Relaxed crystal structures

ScCd (Pm-3m), no spin, relaxed in r2SCAN:
{"group": "Pm-3m", "cell": {"a": 3.521}, "sites": [["Sc", "1a", 0, 0, 0], ["Cd", "1b", 0.5, 0.5, 0.5]]}

Y3Zn8 (Immm), relaxed in r2SCAN:
{"group": "Immm", "cell": {"a": 3.653, "b": 4.306, "c": 26.421}, "sites": [["Y", "2a", 0, 0, 0], ["Y", "4j", 0.5, 0, 0.3543], ["Zn", "4i", 0, 0, 0.256], ["Zn", "4i", 0, 0, 0.4519], ["Zn", "4j", 0.5, 0, 0.0951], ["Zn", "4j", 0.5, 0, 0.1891]]}
